Relaxed crystal structures

K5BiO5 (C2/m), relaxed in r2SCAN:
{"group": "C2/m", "cell": {"a": 12.19, "b": 4.996, "c": 7.228, "beta": 110.13}, "sites": [["K", "2a", 0, 0, 0], ["K", "4i", 0.304, 0, 0.1952], ["K", "4i", 0.3304, 0, 0.6607], ["Bi", "2c", 0, 0, 0.5], ["O", "2d", 0, 0.5, 0.5], ["O", "4i", 0.1281, 0, 0.3674], ["O", "4i", 0.1334, 0, 0.7825]]}

K5BiO5 (Cm), relaxed in r2SCAN:
{"group": "Cm", "cell": {"a": 6.611, "b": 11.094, "c": 6.436, "beta": 113.06}, "sites": [["Bi", "2a", 0.98, 0, 0.02], ["K", "4b", 0.0053, 0.3287, -0.0237], ["K", "2a", 0.5515, 0, 0.4436], ["K", "4b", -0.0097, 0.1913, 0.4703], ["O", "2a", 0.795, 0, 0.2103], ["O", "4b", 0.2113, 0.1343, 0.1968], ["O", "4b", 0.8144, 0.1325, 0.7762]]}

K5BiO4 (Cm), relaxed in r2SCAN:
{"group": "Cm", "cell": {"a": 6.549, "b": 11.241, "c": 6.396, "beta": 104.15}, "sites": [["Bi", "2a", 0, 0, 0], ["K", "4b", -0.0176, 0.3465, -0.0004], ["K", "2a", 0.4206, 0, 0.4508], ["K", "4b", -0.0499, 0.1548, 0.4621], ["O", "2a", 0.744, 0, 0.2228], ["O", "2a", 0.1984, 0, 0.7567], ["O", "4b", 0.1659, 0.1404, 0.1792]]}

K3BiO3 (Cm), no spin, relaxed in r2SCAN:
{"group": "Cm", "cell": {"a": 7.67, "b": 7.868, "c": 6.278, "beta": 125.4}, "sites": [["K", "2a", 0, 0, 0], ["K", "4b", 0.0131, 0.2564, 0.5593], ["Bi", "2a", 0.5224, 0, 0.0832], ["O", "2a", 0.7399, 0, 0.4865], ["O", "4b", 0.3336, 0.1982, 0.056]]}

Cs5BiO5 (Cm), relaxed in r2SCAN:
{"group": "Cm", "cell": {"a": 7.192, "b": 12.132, "c": 7.022, "beta": 111.61}, "sites": [["Bi", "2a", 0.98, 0, 0.02], ["Cs", "4b", -0.018, 0.3315, 0.953], ["Cs", "2a", 0.5438, 0, 0.4493], ["Cs", "4b", 0.9742, 0.1853, 0.4532], ["O", "2a", 0.8, 0, 0.1916], ["O", "4b", 0.1865, 0.124, 0.1828], ["O", "4b", 0.8427, 0.1196, 0.7952]]}

Cs5BiO5 (P1), no spin, relaxed in r2SCAN:
{"group": "P1", "cell": {"a": 7.266, "b": 6.883, "c": 7.121, "alpha": 106.67, "beta": 98.11, "gamma": 118.02}, "sites": [["Bi", "1a", 0.98, 0.98, 0.02], ["Cs", "1a", 0.6614, 0.3, 0.9711], ["Cs", "1a", 0.2597, 0.5978, 0.9712], ["Cs", "1a", 0.4994, 0.5636, 0.4779], ["Cs", "1a", 0.7496, 0.1825, 0.4524], ["Cs", "1a", 0.0989, 0.8643, 0.4967], ["O", "1a", 0.7608, 0.7939, 0.1558], ["O", "1a", 0.041, 0.3156, 0.2245], ["O", "1a", 0.901, 0.6531, 0.7904], ["O", "1a", 0.2946, 0.0701, 0.1649], ["O", "1a", 0.9048, 1.0697, 0.7752]]}

Cs5BiO5 (P1), relaxed in r2SCAN:
{"group": "P1", "cell": {"a": 7.263, "b": 6.885, "c": 7.121, "alpha": 106.65, "beta": 98.11, "gamma": 118.02}, "sites": [["Bi", "1a", 0.98, 0.98, 0.02], ["Cs", "1a", 0.6615, 0.3001, 0.9711], ["Cs", "1a", 0.2598, 0.598, 0.9713], ["Cs", "1a", 0.4996, 0.5639, 0.4781], ["Cs", "1a", 0.7498, 0.1826, 0.4525], ["Cs", "1a", 0.0992, 0.8648, 0.4969], ["O", "1a", 0.7608, 0.7941, 0.156], ["O", "1a", 0.0411, 0.3155, 0.2245], ["O", "1a", 0.9012, 0.6533, 0.7906], ["O", "1a", 0.2948, 0.0703, 0.1649], ["O", "1a", 0.9046, 0.0696, 0.7752]]}

Rb5BiO5 (P1), relaxed in r2SCAN:
{"group": "P1", "cell": {"a": 6.867, "b": 6.651, "c": 6.841, "alpha": 106.77, "beta": 97.13, "gamma": 119.18}, "sites": [["Bi", "1a", 0.98, 0.98, 0.02], ["Rb", "1a", 0.6685, 0.3018, 0.972], ["Rb", "1a", 0.2576, 0.5962, 0.9632], ["Rb", "1a", 0.5169, 0.5719, 0.459], ["Rb", "1a", 0.748, 0.1845, 0.4511], ["Rb", "1a", 0.0981, 0.8616, 0.4887], ["O", "1a", 0.7442, 0.7827, 0.1608], ["O", "1a", 0.0516, 0.3334, 0.2298], ["O", "1a", 0.8984, 0.6432, 0.7792], ["O", "1a", 0.3094, 0.0684, 0.1749], ["O", "1a", 0.8963, 0.0691, 0.7666]]}
